Relaxed point defects in Sb2SO8 (P-1)

Each is one defect in a periodic cell, named by the atoms that it adds and removes. Nearby atoms may have rearranged, and its site needn't be the most stable one. Unless it was free, the lattice is the bulk crystal's, which may come from another functional.

O in place of one S atom (O65S7Sb16, charge -1, atomic moments summing to 0.8 μB), loosely relaxed in r2SCAN:
88
Lattice="0.0006 10.1276 0.1536 0.3542 -0.0624 -11.1883 -10.1281 5.0636 0.0707" pbc="T T T"
Sb 0.332 4.967 -11.106
Sb -7.265 7.518 -10.878
O -1.315 0.802 -10.754
Sb -9.773 15.05 -10.814
O -1.323 5.857 -10.717
O -5.664 3.376 -10.552
O -6.336 5.888 -10.581
O -6.343 10.972 -10.611
O -0.604 3.383 -10.525
O -0.622 8.363 -10.506
O -5.616 8.467 -10.407
O -2.981 2.41 -9.207
O -2.952 7.461 -9.155
O -9.234 4.734 -9.096
O -3.995 5.258 -9.124
O -4.012 10.324 -9.064
O -8.01 12.497 -9.069
O -9.121 10.33 -9.039
O -7.807 7.787 -8.853
S -3.471 6.37 -8.31
O -8.349 6.601 -8.216
S -8.556 11.421 -8.226
S -3.498 11.426 -8.234
O -2.35 5.855 -7.49
O -4.549 6.912 -7.473
O -9.604 6.96 -7.548
O -7.236 6.102 -7.404
O -7.45 10.893 -7.398
O -2.387 10.907 -7.41
O -4.602 11.939 -7.405
O -9.642 11.969 -7.396
O -6.455 3.468 -6.193
O -1.362 3.461 -6.189
O -1.408 8.514 -6.072
O -3.922 4.14 -6.039
O -6.449 8.539 -6.031
O -3.956 9.212 -5.873
O -9.008 9.254 -5.879
O -9.016 14.278 -5.887
Sb -4.88 2.538 -5.573
Sb -7.428 5.086 -5.6
Sb -9.884 7.577 -5.567
Sb -2.322 5.045 -5.537
Sb -4.879 7.575 -5.462
Sb -7.402 10.13 -5.41
Sb -2.342 10.122 -5.448
Sb -9.941 12.664 -5.411
O -0.737 0.912 -5.181
O -5.795 5.933 -5.08
O -0.74 5.973 -5.037
O -8.359 6.64 -4.857
O -3.294 6.63 -4.893
O -5.811 11.05 -4.933
O -8.356 11.738 -4.809
O -3.295 11.729 -4.839
O -5.166 3.235 -3.591
O -0.12 3.16 -3.601
O -7.391 4.237 -3.62
O -2.314 4.228 -3.59
O -0.113 8.295 -3.503
O -7.413 9.279 -3.472
O -2.322 9.344 -3.503
O -5.228 8.182 -3.447
S -6.303 3.715 -2.779
S -1.208 3.677 -2.771
S -1.224 8.793 -2.666
S -6.33 8.723 -2.625
O -1.756 2.568 -1.96
O -5.818 4.802 -1.91
O -0.684 4.758 -1.92
O -1.784 7.637 -1.922
O -6.877 7.656 -1.784
O -5.792 9.843 -1.823
O -0.732 9.845 -1.789
O -6.811 12.701 -1.835
O -4.179 6.616 -0.544
O -9.218 11.666 -0.459
O -4.149 11.694 -0.455
O -3.478 4.095 -0.419
O -3.482 9.162 -0.374
O -8.556 14.209 -0.379
O -9.219 6.629 -0.257
O -8.516 9.171 -0.251
Sb -2.535 2.493 0.01
Sb -2.563 7.551 0.042
Sb -5.087 5.03 0.074
Sb -5.073 10.109 0.131
Sb -7.619 12.638 0.134

O in place of one S atom (O65S7Sb16, charge -3, atomic moments summing to 0.9 μB), loosely relaxed in r2SCAN:
88
Lattice="0.0006 10.1276 0.1536 0.3542 -0.0624 -11.1883 -10.1281 5.0636 0.0707" pbc="T T T"
O -8.889 6.649 -11.019
Sb -7.286 12.683 -10.972
O -1.368 0.825 -10.766
O -6.278 5.95 -10.741
O -1.276 5.946 -10.717
Sb -7.225 7.594 -10.704
O -5.612 3.432 -10.577
O -6.342 11.054 -10.644
O -0.626 3.478 -10.522
O -5.536 8.551 -10.485
O -0.642 8.453 -10.377
Sb -9.778 5.066 -10.311
O -2.986 2.432 -9.195
O -4.002 5.295 -9.14
O -2.941 7.478 -9.126
O -9.064 10.325 -9.07
O -4.066 10.386 -9.125
O -8.007 12.521 -8.984
O -7.198 7.675 -8.708
S -3.467 6.381 -8.297
O -9.784 15.089 -8.273
O -7.875 6.491 -8.249
S -8.544 11.391 -8.204
S -3.525 11.44 -8.249
O -0.097 2.056 -8.125
O -6.904 5.482 -7.776
O -2.381 5.826 -7.465
O -4.539 6.921 -7.452
O -2.47 10.836 -7.429
O -7.427 10.855 -7.401
O -9.646 11.882 -7.37
O -4.617 11.963 -7.41
Sb 0.147 2.381 -6.281
O -6.465 3.331 -6.185
O -1.482 3.464 -6.231
O -1.398 8.447 -6.06
O -6.431 8.484 -6.075
O -9.068 9.174 -6.054
O -4.007 4.111 -5.889
Sb -7.353 5.053 -5.879
O -3.938 9.154 -5.849
O -8.977 14.181 -5.805
Sb -2.362 4.993 -5.473
Sb -7.463 10.01 -5.457
O -8.38 6.637 -5.448
Sb -4.882 7.53 -5.438
Sb -2.317 10.067 -5.447
Sb -9.938 12.602 -5.372
Sb -4.906 12.568 -5.373
O -0.744 0.935 -5.293
O -5.863 5.939 -5.016
O -0.763 5.923 -5.022
O -5.849 10.934 -4.99
O -3.308 6.592 -4.843
O -8.383 11.603 -4.797
O -3.319 11.647 -4.808
O -7.385 4.305 -3.67
O -0.13 3.168 -3.619
O -5.271 3.087 -3.533
O -2.326 4.23 -3.526
O -0.088 8.21 -3.497
O -7.446 9.202 -3.521
O -2.263 9.33 -3.515
O -5.224 8.192 -3.446
S -1.152 3.676 -2.772
S -6.368 3.756 -2.794
S -6.351 8.721 -2.64
S -1.152 8.812 -2.646
O -5.768 4.82 -1.963
O -1.7 2.592 -1.906
O -0.649 4.799 -1.92
O -1.757 7.664 -1.892
O -5.839 9.901 -1.895
O -6.872 7.688 -1.768
O -0.619 9.825 -1.811
O -6.999 12.848 -1.775
O -4.106 6.671 -0.561
O -4.134 11.778 -0.519
O -3.437 4.152 -0.433
O -3.475 9.229 -0.43
O -9.202 11.75 -0.438
O -8.503 9.188 -0.243
Sb -2.509 2.547 0.007
Sb -5.04 5.088 0.029
Sb -0.006 5.083 0.038
Sb -2.518 7.646 0.046
Sb -5.068 10.202 0.053
O -8.62 14.357 0.122

Sb in place of one O atom (O63S8Sb17, charge +1), loosely relaxed in r2SCAN:
88
Lattice="0.0006 10.1276 0.1536 0.3542 -0.0624 -11.1883 -10.1281 5.0636 0.0707" pbc="T T T"
Sb -2.179 7.524 -11.06
O -6.329 5.886 -10.755
O -1.206 0.861 -10.686
O -5.613 3.401 -10.553
O -1.238 5.922 -10.592
O -0.554 3.432 -10.544
O -5.629 8.448 -10.491
O -6.314 10.987 -10.541
O -0.567 8.46 -10.446
O -8.887 5.123 -9.241
O -2.831 2.394 -9.141
O -4.042 5.317 -9.14
O -7.931 7.407 -9.131
O -3.036 7.546 -9.144
O -3.921 10.334 -9.053
O -8.018 12.626 -9.11
O -9.063 10.416 -9.008
S -8.531 6.256 -8.305
S -3.573 6.444 -8.322
S -3.413 11.405 -8.191
S -8.495 11.573 -8.224
Sb -0.125 3.654 -7.72
O -7.374 5.727 -7.458
O -2.462 5.963 -7.466
O -4.681 6.951 -7.507
O -7.363 11.068 -7.43
O -4.533 11.955 -7.404
O -9.6 12.076 -7.398
O -2.335 10.884 -7.315
O -1.54 3.724 -6.381
O -6.487 3.336 -6.181
O -9.046 9.313 -6.203
O -6.611 8.486 -6.076
O -1.439 8.513 -6.09
O -4.054 9.192 -5.96
O -4.037 4.153 -5.94
O -9.065 14.308 -5.775
Sb -7.348 4.931 -5.516
Sb -2.494 5.168 -5.503
Sb -5.004 7.59 -5.496
Sb -7.454 10.161 -5.504
Sb 0.133 7.601 -5.438
Sb -4.871 12.594 -5.428
Sb -2.456 9.98 -5.32
Sb -9.919 6.968 -5.238
O -5.778 5.898 -5.085
O -0.808 5.966 -5.096
O -5.82 10.979 -4.992
O -3.376 6.747 -4.866
O -8.416 11.703 -4.81
O -3.273 11.686 -4.835
O -0.924 0.571 -4.557
O -8.258 6.369 -4.527
O -5.089 3.084 -3.576
O -0.128 3.162 -3.635
O -7.314 4.06 -3.602
O -2.336 4.203 -3.626
O -0.188 8.178 -3.457
O -5.28 8.273 -3.54
O -7.48 9.34 -3.541
O -2.502 9.031 -3.423
S -6.201 3.6 -2.762
S -1.229 3.674 -2.802
S -6.379 8.796 -2.704
S -1.312 8.652 -2.624
O -1.75 2.58 -1.963
O -5.706 4.722 -1.952
O -0.687 4.785 -1.988
O -6.909 7.679 -1.905
O -5.835 9.873 -1.861
O -1.732 7.507 -1.787
O -0.851 9.782 -1.81
O -6.709 12.615 -1.777
O -9.215 6.639 -0.549
O -4.11 6.629 -0.535
O -9.177 11.717 -0.493
O -3.397 4.127 -0.363
O -3.44 9.195 -0.352
O -4.129 11.704 -0.434
O -8.5 14.225 -0.4
O -8.5 9.208 -0.291
Sb -2.515 2.491 0.023
Sb -5.042 5.048 0.041
Sb -0.006 5.081 -0.034
Sb -7.608 7.569 0.099
Sb -5.066 10.106 0.134
Sb -7.554 12.656 0.122
Sb -10.089 15.148 0.203

Sb in place of one O atom (O63S8Sb17, charge +3), loosely relaxed in r2SCAN:
88
Lattice="0.0006 10.1276 0.1536 0.3542 -0.0624 -11.1883 -10.1281 5.0636 0.0707" pbc="T T T"
Sb 0.325 -0.03 -11.106
Sb -7.258 7.61 -11.036
Sb -4.646 10.018 -11.03
O -8.007 14.162 -10.813
O -1.297 0.839 -10.661
O -0.583 3.358 -10.554
O -1.284 5.909 -10.627
O -6.251 5.935 -10.477
O -6.287 10.933 -10.527
O -5.654 3.467 -10.45
O -5.603 8.439 -10.445
O -0.496 8.452 -10.404
O -2.988 2.424 -9.213
Sb -6.907 4.418 -9.11
O -4.003 5.265 -9.142
O -8.992 5.42 -9.089
O -2.977 7.488 -9.148
O -8.046 7.691 -9.142
O -9.066 10.325 -9.11
O -4.005 10.323 -9.055
O -7.929 12.442 -9.05
S -3.492 6.402 -8.294
S -8.573 6.656 -8.155
S -8.558 11.341 -8.197
S -3.503 11.438 -8.227
O -9.845 7.189 -7.596
O -2.404 5.884 -7.461
O -4.63 6.9 -7.505
O -7.466 10.819 -7.376
O -2.418 10.938 -7.376
O -9.645 11.944 -7.433
O -4.637 11.977 -7.434
O -1.481 3.491 -6.151
O -6.503 3.462 -6.144
O -1.428 8.517 -6.05
O -4.016 4.161 -5.988
O -6.493 8.532 -6.047
O -9.058 9.244 -5.858
O -3.981 9.227 -5.857
O -9.017 14.271 -5.942
Sb 0.097 2.564 -5.588
Sb -2.406 5.064 -5.489
Sb -4.92 7.598 -5.462
Sb 0.146 7.571 -5.482
Sb -7.481 5.005 -5.37
Sb -7.442 10.11 -5.369
Sb -2.364 10.12 -5.41
Sb -4.885 12.626 -5.436
O -0.738 0.888 -5.17
O -5.861 5.943 -5.093
O -0.799 5.967 -5.008
O -8.386 6.685 -5.047
O -3.359 6.652 -4.864
O -5.848 11.051 -4.898
O -8.38 11.747 -4.818
O -3.31 11.725 -4.795
O -0.163 3.172 -3.572
O -2.391 4.196 -3.553
O -5.229 3.289 -3.536
O -7.47 4.29 -3.455
O -0.062 8.269 -3.494
O -5.212 8.211 -3.445
O -7.413 9.283 -3.425
O -2.233 9.395 -3.392
S -1.274 3.668 -2.75
S -6.308 3.754 -2.699
S -6.298 8.745 -2.618
S -1.133 8.786 -2.63
O -1.765 2.539 -1.924
O -0.771 4.779 -1.908
O -5.867 4.828 -1.793
O -6.824 7.628 -1.786
O -1.672 7.667 -1.824
O -5.775 9.844 -1.78
O -0.499 9.815 -1.758
O -6.847 12.718 -1.77
O -4.098 6.721 -0.571
O -9.293 11.724 -0.551
O -3.423 4.114 -0.497
O -9.071 6.547 -0.507
O -8.534 9.246 -0.381
O -4.182 11.731 -0.413
O -3.365 9.225 -0.336
Sb -2.549 2.499 0.028
Sb -0.068 5.018 0.02
Sb -4.91 5.125 0.032
Sb -7.644 12.435 0.047
Sb -2.466 7.619 0.112

Sb in place of one O atom (O63S8Sb17, charge +5), loosely relaxed in r2SCAN:
88
Lattice="0.0006 10.1276 0.1536 0.3542 -0.0624 -11.1883 -10.1281 5.0636 0.0707" pbc="T T T"
Sb -4.631 10.124 -11.019
Sb -7.224 12.531 -10.999
Sb -7.192 7.778 -10.911
Sb 0.211 10.014 -10.942
O -1.311 0.888 -10.684
O -1.359 5.924 -10.666
O -0.525 3.409 -10.597
O -5.752 3.534 -10.547
O -6.273 10.973 -10.486
O -0.616 8.413 -10.384
O -5.526 8.485 -10.362
O -2.867 2.451 -9.209
O -9.017 5.257 -9.182
O -4.286 5.379 -9.168
O -7.933 7.454 -9.078
O -3.085 7.511 -9.146
O -3.825 10.318 -9.1
O -9.13 10.395 -9.091
O -8.004 12.576 -9.072
S -8.516 6.322 -8.289
S -3.672 6.445 -8.326
S -3.32 11.419 -8.265
S -8.57 11.466 -8.255
O -7.393 5.755 -7.518
O -2.613 5.852 -7.489
O -9.591 6.852 -7.471
O -4.764 6.974 -7.483
O -7.475 10.885 -7.443
O -2.2 10.914 -7.438
O -4.435 11.888 -7.416
O -9.628 12.037 -7.411
O -1.702 3.609 -6.377
O -6.324 13.238 -6.346
O -1.289 8.545 -6.153
O -6.518 8.577 -6.191
O -9.014 9.092 -5.98
O -3.891 9.226 -5.938
Sb -7.085 4.656 -5.77
Sb -0.186 2.746 -5.706
O -4.202 4.201 -5.705
O -8.897 14.3 -5.705
Sb -2.542 5.174 -5.511
Sb -4.979 7.69 -5.513
Sb -7.424 10.137 -5.508
Sb -2.233 10.074 -5.494
Sb -4.72 12.457 -5.479
Sb -9.923 12.623 -5.414
O -0.538 0.954 -5.215
O -0.848 5.971 -5.137
O -6.316 6.188 -4.994
O -5.774 10.955 -4.962
O -3.077 11.698 -4.864
O -3.516 6.685 -4.822
O -8.384 11.656 -4.829
O -7.101 3.795 -3.82
O -0.189 3.254 -3.693
O -2.38 4.303 -3.593
O -4.93 2.789 -3.455
O -0.055 8.238 -3.485
O -5.266 8.287 -3.51
O -7.445 9.379 -3.549
O -2.224 9.35 -3.535
S -6.096 3.343 -2.816
S -1.264 3.776 -2.786
S -1.171 8.767 -2.678
S -6.34 8.886 -2.704
O -1.741 2.636 -1.978
O -5.773 4.589 -2.016
O -0.681 4.844 -1.964
Sb -7.961 5.645 -1.891
O -1.739 7.69 -1.86
O -6.944 7.801 -1.848
O -5.812 9.921 -1.827
O -0.62 9.869 -1.824
O -6.78 12.517 -1.776
O -4.218 6.694 -0.565
O -3.416 4.187 -0.458
O -9.172 6.609 -0.548
O -3.43 9.234 -0.414
O -9.22 11.778 -0.443
O -4.138 11.801 -0.434
O -8.569 14.273 -0.386
O -8.538 9.295 -0.316
O -6.807 6.047 -0.121
Sb -2.512 2.583 -0.004
Sb -5.019 5.059 0.025
Sb -0.068 5.135 0.055
Sb -2.601 7.6 0.086

Sb in place of one O atom (O63S8Sb17, charge +2, atomic moments summing to 0.8 μB), loosely relaxed in r2SCAN:
88
Lattice="0.0006 10.1276 0.1536 0.3542 -0.0624 -11.1883 -10.1281 5.0636 0.0707" pbc="T T T"
Sb -2.2 2.44 -11.139
Sb -7.263 7.518 -11.075
Sb -2.188 7.54 -11.061
O -1.224 0.885 -10.681
O -6.335 5.908 -10.685
O -5.614 3.407 -10.56
O -1.242 5.937 -10.614
O -6.338 10.995 -10.56
O -0.58 3.471 -10.467
O -5.652 8.466 -10.469
O -0.577 8.475 -10.455
O -8.981 5.158 -9.202
O -3.996 5.263 -9.151
O -2.85 2.41 -9.117
O -8.046 7.459 -9.111
O -2.95 7.476 -9.094
O -3.922 10.336 -9.068
O -8.024 12.59 -9.087
O -9.081 10.38 -9.008
S -8.581 6.277 -8.282
S -3.495 6.354 -8.31
S -3.437 11.397 -8.191
S -8.502 11.543 -8.207
Sb -0.196 3.686 -7.887
O -7.397 5.751 -7.487
O -2.37 5.792 -7.483
O -4.57 6.847 -7.451
O -7.39 10.99 -7.419
O -4.557 11.919 -7.394
O -9.616 12.016 -7.382
O -2.338 10.88 -7.33
O -6.483 3.351 -6.184
O -1.41 3.534 -6.21
O -9.031 9.107 -6.197
O -6.551 8.467 -6.097
O -1.438 8.479 -6.065
O -3.976 4.098 -6.008
O -4.026 9.167 -5.956
O -9.051 14.265 -5.788
Sb -7.373 4.956 -5.552
Sb -2.472 5.114 -5.478
Sb -4.958 7.564 -5.474
Sb -7.431 10.1 -5.494
Sb 0.14 7.576 -5.428
Sb -2.432 10.009 -5.374
Sb -4.891 12.585 -5.415
Sb -9.951 7.272 -5.259
O -5.782 5.883 -5.091
O -0.769 5.893 -5.129
O -5.827 10.967 -4.974
O -0.861 0.708 -4.777
O -3.347 6.691 -4.828
O -8.427 11.627 -4.821
O -3.294 11.675 -4.827
O -8.28 6.521 -4.73
O -5.126 3.154 -3.595
O -0.086 3.205 -3.567
O -7.353 4.15 -3.61
O -2.337 4.157 -3.608
O -5.262 8.239 -3.519
O -0.169 8.192 -3.465
O -2.438 9.142 -3.457
O -7.473 9.284 -3.549
S -6.239 3.665 -2.776
S -1.236 3.687 -2.752
S -6.368 8.764 -2.695
S -1.286 8.7 -2.638
O -0.737 4.823 -1.958
O -1.71 2.581 -1.918
O -5.741 4.773 -1.948
O -6.903 7.658 -1.885
O -5.846 9.862 -1.865
O -1.755 7.571 -1.809
O -0.798 9.824 -1.831
O -6.752 12.669 -1.806
O -4.127 6.649 -0.517
O -9.229 6.66 -0.523
O -9.185 11.744 -0.493
O -3.408 4.139 -0.388
O -4.152 11.716 -0.432
O -8.498 14.26 -0.352
O -8.524 9.21 -0.313
O -3.453 9.21 -0.33
Sb -5.059 5.064 0.044
Sb -0.003 5.108 -0.03
Sb -5.088 10.114 0.125
Sb -7.557 12.674 0.11
Sb -10.109 15.166 0.203

Sb in place of one O atom (O63S8Sb17, charge +4, atomic moments summing to 0.8 μB), loosely relaxed in r2SCAN:
88
Lattice="0.0006 10.1276 0.1536 0.3542 -0.0624 -11.1883 -10.1281 5.0636 0.0707" pbc="T T T"
Sb 0.274 5.083 -11.089
Sb -7.201 7.772 -10.956
Sb 0.209 10.026 -10.997
Sb -4.627 10.13 -11.034
O -1.291 0.907 -10.649
O -5.776 3.542 -10.56
O -1.353 5.941 -10.566
O -0.526 3.42 -10.541
O -6.278 10.98 -10.528
O -0.612 8.428 -10.399
O -5.535 8.498 -10.4
O -8.902 5.193 -9.309
O -2.885 2.443 -9.197
O -4.28 5.359 -9.173
O -7.879 7.412 -9.115
O -3.08 7.495 -9.127
O -3.846 10.314 -9.114
O -9.074 10.4 -9.089
O -8.017 12.612 -9.116
S -8.487 6.257 -8.363
S -3.653 6.41 -8.316
S -3.333 11.4 -8.261
S -8.536 11.499 -8.269
O -7.355 5.692 -7.589
O -9.581 6.749 -7.584
O -2.598 5.797 -7.497
O -4.754 6.935 -7.484
O -7.402 10.969 -7.486
O -2.228 10.885 -7.441
O -4.457 11.87 -7.428
O -9.598 12.056 -7.426
O -6.302 13.267 -6.357
O -1.58 3.537 -6.195
O -1.312 8.508 -6.168
O -6.553 8.552 -6.156
O -9.085 9.359 -6.056
O -3.898 9.2 -5.959
Sb -7.107 4.671 -5.801
O -4.158 4.182 -5.724
O -8.926 14.34 -5.709
Sb 0.025 2.686 -5.594
Sb -2.478 5.115 -5.486
Sb -4.979 7.664 -5.529
Sb -2.249 10.055 -5.479
Sb -7.432 10.179 -5.549
Sb -4.719 12.462 -5.489
Sb -9.929 12.636 -5.409
O -0.642 0.885 -5.122
O -0.852 6.013 -5.054
O -6.322 6.185 -4.998
O -5.79 10.964 -4.98
O -3.515 6.638 -4.857
O -3.144 11.647 -4.833
O -8.34 11.751 -4.845
O -7.104 3.814 -3.825
O -7.44 9.413 -3.559
O -4.933 2.799 -3.461
O -0.157 3.322 -3.54
O -2.386 4.319 -3.529
O -5.265 8.291 -3.522
O -0.075 8.257 -3.467
O -2.303 9.245 -3.52
S -6.102 3.351 -2.832
S -1.272 3.808 -2.71
S -1.216 8.741 -2.669
S -6.337 8.909 -2.732
O -5.781 4.594 -2.025
O -1.761 2.656 -1.911
O -0.782 4.906 -1.853
Sb -7.984 5.667 -1.945
O -6.943 7.827 -1.865
O -1.722 7.652 -1.82
O -5.795 9.929 -1.843
O -0.71 9.883 -1.831
O -6.785 12.521 -1.791
O -9.197 6.622 -0.605
O -4.21 6.696 -0.562
O -8.599 14.249 -0.474
O -3.42 4.197 -0.404
O -3.42 9.231 -0.398
O -9.236 11.776 -0.446
O -4.125 11.807 -0.43
O -8.568 9.296 -0.332
O -6.82 6.045 -0.166
Sb -2.505 2.593 0.034
Sb -5.039 5.07 0.023
Sb -2.598 7.595 0.111
Sb -7.592 12.603 0.156

Sb in place of one S atom (O64S7Sb17, charge -1), loosely relaxed in r2SCAN:
88
Lattice="0.0006 10.1276 0.1536 0.3542 -0.0624 -11.1883 -10.1281 5.0636 0.0707" pbc="T T T"
Sb -2.16 2.464 -11.141
Sb -4.73 5.002 -11.091
O -1.255 0.85 -10.746
O -6.348 5.948 -10.654
O -1.276 5.897 -10.658
O -5.587 8.479 -10.557
O -6.329 10.982 -10.603
O -5.669 3.42 -10.505
O -0.55 3.401 -10.523
O -0.596 8.428 -10.544
O -9.111 4.921 -9.299
O -7.881 7.841 -9.281
O -2.945 2.408 -9.176
O -4.019 5.276 -9.115
O -2.95 7.471 -9.127
O -9.084 10.348 -9.07
O -4.009 10.34 -9.068
O -7.981 12.524 -9.045
Sb -8.493 6.368 -8.299
S -3.48 6.375 -8.293
S -8.542 11.429 -8.235
S -3.491 11.423 -8.216
O -2.377 5.835 -7.472
O -4.564 6.913 -7.46
O 0.152 1.894 -7.4
O -7.448 10.88 -7.405
O -2.4 10.882 -7.385
O -9.635 11.97 -7.411
O -4.592 11.953 -7.396
O -7.056 5.727 -7.282
O -6.474 3.385 -6.05
O -1.459 3.453 -6.053
O -6.473 8.488 -6.084
O -1.372 8.532 -6.103
O -3.99 4.153 -5.956
O -9.035 9.18 -5.893
O -3.95 9.181 -5.92
O -8.988 14.282 -5.812
Sb 0.136 2.484 -5.54
Sb -7.357 5.045 -5.468
Sb -2.367 5.055 -5.495
Sb -4.895 7.565 -5.462
Sb -7.435 10.088 -5.448
Sb -2.352 10.09 -5.429
Sb -4.879 12.613 -5.382
Sb -9.929 12.652 -5.418
O -0.755 5.973 -5.059
O -0.803 0.881 -4.971
O -5.818 10.974 -4.975
O -8.383 6.628 -4.878
O -3.287 6.664 -4.891
O -5.799 5.976 -4.833
O -8.371 11.691 -4.814
O -3.317 11.679 -4.793
O -5.147 3.167 -3.537
O -0.138 3.234 -3.541
O -7.379 4.183 -3.53
O -2.368 4.259 -3.54
O -0.122 8.249 -3.501
O -5.152 8.316 -3.507
O -2.365 9.232 -3.515
O -7.4 9.286 -3.508
S -6.261 3.669 -2.719
S -1.252 3.73 -2.729
S -1.245 8.74 -2.685
S -6.277 8.789 -2.687
O -1.774 2.606 -1.923
O -5.759 4.769 -1.88
O -0.768 4.834 -1.887
O -1.763 7.605 -1.894
O -6.774 7.655 -1.889
O -0.766 9.846 -1.851
O -5.786 9.902 -1.861
O -6.76 12.663 -1.762
O -9.196 6.641 -0.52
O -4.146 6.63 -0.534
O -8.538 9.22 -0.516
O -3.439 9.194 -0.372
O -9.213 11.723 -0.43
O -4.125 11.732 -0.445
O -8.512 14.224 -0.42
O -3.457 4.13 -0.34
Sb -2.543 7.569 0.071
Sb -7.601 7.651 0.069
Sb -10.12 10.122 0.129
Sb -5.046 10.141 0.112
Sb -7.603 12.656 0.165
Sb -10.108 15.148 0.203

S in place of one O atom (O63S9Sb16, charge +2), loosely relaxed in r2SCAN:
88
Lattice="0.0006 10.1276 0.1536 0.3542 -0.0624 -11.1883 -10.1281 5.0636 0.0707" pbc="T T T"
Sb -2.15 2.467 -11.15
Sb -2.17 7.535 -11.067
Sb -4.688 10.077 -10.993
Sb -7.227 12.578 -10.957
O -1.242 0.85 -10.735
O -6.322 5.914 -10.708
O -1.251 5.932 -10.608
O -5.621 3.408 -10.512
O -0.543 3.403 -10.538
O -0.557 8.471 -10.459
O -6.307 10.984 -10.462
O -5.607 8.47 -10.442
O -2.878 2.416 -9.157
O -9.048 5.273 -9.093
O -4.081 5.305 -9.07
O -3 7.496 -9.061
O -9.018 10.282 -9.053
O -7.907 7.441 -9.049
O -3.914 10.325 -9.011
O -8.095 12.546 -8.997
S -8.52 6.36 -8.273
S -3.571 6.411 -8.257
S -8.583 11.4 -8.21
S -3.379 11.422 -8.198
O -9.626 6.935 -7.471
O -7.456 5.808 -7.369
O -2.496 5.894 -7.367
O -4.698 6.939 -7.429
O -7.451 10.942 -7.36
O -2.253 10.909 -7.375
O -9.734 11.826 -7.383
O -4.467 11.937 -7.335
O -1.564 3.528 -6.239
O -6.372 13.355 -6.181
O -1.462 8.455 -6.071
O -6.539 8.581 -6.092
O -9.082 9.311 -5.973
O -9.086 14.113 -6.025
O -3.93 9.308 -5.95
O -4.144 4.184 -5.796
Sb 0.043 2.684 -5.676
Sb -7.404 4.62 -5.658
Sb -2.507 5.079 -5.468
Sb 0.087 7.477 -5.499
Sb -4.916 7.758 -5.503
Sb -2.255 10.108 -5.446
Sb -7.449 10.184 -5.435
Sb -4.772 12.514 -5.369
O -0.583 0.918 -5.194
O -6.366 6.254 -4.95
O -0.906 5.948 -4.938
O -5.804 10.986 -4.903
O -3.587 6.597 -4.802
O -8.421 11.724 -4.789
O -3.154 11.694 -4.772
S -8.032 6.555 -4.348
O -7.256 3.932 -3.693
O -0.183 3.243 -3.647
O -2.407 4.241 -3.554
O -0.09 8.276 -3.551
O -5.055 2.97 -3.508
O -5.191 8.371 -3.526
O -2.281 9.335 -3.521
O -7.421 9.358 -3.491
S -1.267 3.729 -2.753
S -6.186 3.516 -2.738
S -1.18 8.778 -2.683
S -6.287 8.861 -2.657
O -1.747 2.591 -1.955
O -5.746 4.688 -1.972
O -0.729 4.814 -1.927
O -6.775 7.715 -1.868
O -1.726 7.675 -1.885
O -0.639 9.868 -1.862
O -5.78 9.943 -1.821
O -6.764 12.598 -1.735
O -4.122 6.647 -0.503
O -9.176 6.657 -0.495
O -3.415 4.147 -0.372
O -9.18 11.711 -0.424
O -4.126 11.73 -0.397
O -8.488 9.209 -0.327
O -3.439 9.203 -0.325
O -8.481 14.252 -0.238
Sb -10.102 5.055 0.064
Sb -5.05 5.05 0.068
Sb -7.567 7.608 0.11
Sb -10.117 10.127 0.146

S in place of one O atom (O63S9Sb16, charge +4), loosely relaxed in r2SCAN:
88
Lattice="0.0006 10.1276 0.1536 0.3542 -0.0624 -11.1883 -10.1281 5.0636 0.0707" pbc="T T T"
Sb -2.266 2.43 -11.099
Sb 0.182 4.966 -11.09
Sb -7.282 7.618 -11.067
Sb -9.741 5.073 -11.04
O -1.31 0.834 -10.783
O -6.262 5.985 -10.703
O -1.36 5.989 -10.593
O -6.322 11.132 -10.559
O -0.693 3.377 -10.499
O -5.666 8.541 -10.476
O -0.465 8.493 -10.471
O -5.739 3.662 -9.742
O -3.819 5.505 -9.254
O -2.969 2.359 -9.118
O -9.27 5.381 -9.05
O -7.912 7.418 -9.101
O -2.811 7.683 -9.065
O -4.023 10.29 -9.062
O -8.204 12.439 -9.114
O -9.232 10.255 -9.032
S -5.876 4.216 -8.354
S -8.059 6.055 -8.437
S -3.39 6.569 -8.316
S -8.67 11.345 -8.228
S -3.427 11.305 -8.199
O -4.567 7.024 -7.548
O -2.39 5.946 -7.417
O -7.517 10.84 -7.442
O -2.285 10.751 -7.44
O -4.47 11.769 -7.251
O -9.704 11.897 -7.339
O -6.446 13.413 -7.266
O -8.515 6.428 -7.007
O -1.567 3.455 -6.106
O -6.506 8.548 -6.148
O -1.273 8.455 -6.111
O -4.12 4.062 -6.001
O -9.099 9.192 -5.976
O -3.913 9.19 -5.835
O -8.642 14.023 -5.811
O -0.549 0.851 -5.452
Sb -2.469 5.083 -5.513
O -6.046 5.907 -5.485
Sb -4.964 7.598 -5.543
Sb -2.222 9.999 -5.48
Sb -7.458 10.089 -5.494
Sb -9.912 12.544 -5.354
Sb 0.025 2.686 -5.341
Sb -7.86 5.441 -5.26
Sb -4.606 12.441 -5.291
O -5.868 11.109 -5
O -0.862 5.944 -4.949
O -3.518 6.557 -4.857
O -8.377 11.599 -4.741
O -3.063 11.581 -4.651
O -8.57 6.916 -4.331
O -5.265 3.215 -3.617
O -2.573 4.256 -3.569
O -0.34 3.28 -3.464
O -7.42 4.344 -3.513
O -5.288 8.159 -3.54
O 0.03 8.269 -3.498
O -2.147 9.348 -3.523
O -7.407 9.36 -3.538
S -6.315 3.747 -2.73
S -1.502 3.765 -2.679
S -6.333 8.781 -2.701
S -1.072 8.805 -2.662
O -2.006 2.617 -1.914
O -5.738 4.808 -1.88
O -6.91 7.721 -1.853
O -1.658 7.712 -1.868
O -5.747 9.867 -1.892
O -1.019 4.851 -1.831
O -0.524 9.877 -1.829
O -6.849 12.768 -1.751
O -4.037 6.857 -0.682
O -9.436 11.66 -0.62
O -9.162 6.666 -0.518
O -3.411 9.322 -0.352
O -4.274 11.819 -0.377
O -3.562 4.132 -0.311
O -8.603 9.28 -0.25
O -8.383 14.302 -0.055
Sb -4.934 5.352 -0.015
Sb -2.448 7.738 0.074
Sb -5.08 10.152 0.101
Sb -7.901 12.497 0.082
